Relaxed structures from a DFT study of the aqueous equilibrium [WO2F3(H2O)]⁻ ⇌ [WO2F3(OH)]²⁻ + H⁺

They can include metastable forms and fragments. Learned potentials proposed many of the starting structures.

A dissolved species (3 F, 1 H, 3 O and 1 W atoms, charge -2, singlet), relaxed in B3LYP-D4 in a continuum of water:
8
pbc="F F F"
W -0.218 -0.335 0.09
F 1.799 -0.55 0.445
F 0.11 -2.052 -0.826
F 0.576 0.484 -1.621
O -0.03 1.502 0.763
O -1.833 -0.207 -0.6
O -0.564 -0.993 1.68
H 0.161 2.151 0.068

A dissolved species with 12 outer waters (3 F, 25 H, 15 O and 1 W atoms, charge -2, singlet), relaxed in B3LYP-D4 in a continuum of water:
44
pbc="F F F"
W -0.01 -0.974 -0.113
F 2.076 -0.59 -0.261
F 0.438 -2.319 -1.44
F 0.101 0.204 -1.843
O 0 0.746 0.827
O -1.748 -1.069 -0.237
O 0.312 -2.025 1.25
H 0.85 1.251 0.839
O -0.465 -2.758 5.729
H -0.849 -2.196 6.417
H -0.85 -2.416 4.883
O -3.406 1.007 -1.131
H -2.84 1.744 -0.807
H -2.892 0.208 -0.881
O -1.52 0.898 3.119
H -0.936 0.894 2.323
H -0.986 1.31 3.816
O 0.715 2.851 -1.803
H 0.529 1.894 -1.926
H -0.053 3.142 -1.272
O 2.371 2.102 0.334
H 2.617 1.21 0.025
H 1.9 2.492 -0.439
O 1.639 -0.463 -3.977
H 2.462 -0.711 -3.497
H 1.03 -0.207 -3.25
O 3.661 -1.26 1.86
H 4.49 -0.791 1.687
H 3.086 -1.029 1.101
O 0.608 -2.811 -4.971
H 0.707 -2.762 -5.933
H 0.985 -1.959 -4.636
O 3.74 -1.194 -2.292
H 3.179 -0.985 -1.512
H 4.472 -0.56 -2.249
O -1.561 2.827 -0.092
H -1.842 3.391 0.644
H -1.051 2.089 0.321
O -1.533 -1.878 3.354
H -1.593 -0.894 3.353
H -0.891 -2.058 2.633
O -5.71 1.052 0.373
H -4.888 1.037 -0.177
H -6.345 1.561 -0.152

A dissolved species with 12 outer waters (3 F, 25 H, 15 O and 1 W atoms, charge -2, singlet), relaxed in B3LYP-D4 in a continuum of water:
44
pbc="F F F"
W 0.184 -1.029 -0.157
F 2.17 -1.284 0.35
F 0.377 -2.978 -0.52
F 1.067 -0.884 -1.966
O 0.483 0.857 -0.004
O -1.419 -1.001 -0.904
O -0.238 -1.268 1.543
H 0.674 1.43 -0.803
O 4.037 0.558 -0.251
H 3.339 -0.102 -0.039
H 3.952 1.25 0.447
O -1.411 2.493 -3.444
H -1.826 1.592 -3.367
H -2.036 3.095 -3.013
O -1.824 -4.45 0.414
H -1.039 -4.002 0.045
H -2.205 -3.781 1.026
O 6.499 -0.603 0.015
H 6.576 -0.86 0.946
H 5.601 -0.19 -0.056
O 1.102 -0.469 3.779
H 0.488 -0.499 4.528
H 0.598 -0.851 3.021
O -3.864 -0.599 0.181
H -3.826 0.244 0.66
H -2.96 -0.705 -0.214
O -2.718 -2.378 2.129
H -1.833 -1.959 2.035
H -3.284 -1.833 1.545
O -2.444 -0.003 -3.255
H -2.015 -0.395 -2.459
H -3.398 0.018 -3.014
O 3.783 2.502 1.717
H 2.858 2.321 2.036
H 4.354 2.288 2.47
O 0.952 2.424 -2.094
H 1.149 3.326 -1.8
H 0.093 2.492 -2.588
O 1.211 1.962 2.4
H 0.911 1.606 1.529
H 1.193 1.173 2.989
O -5.071 -0.071 -2.272
H -5.491 0.802 -2.233
H -4.748 -0.239 -1.354
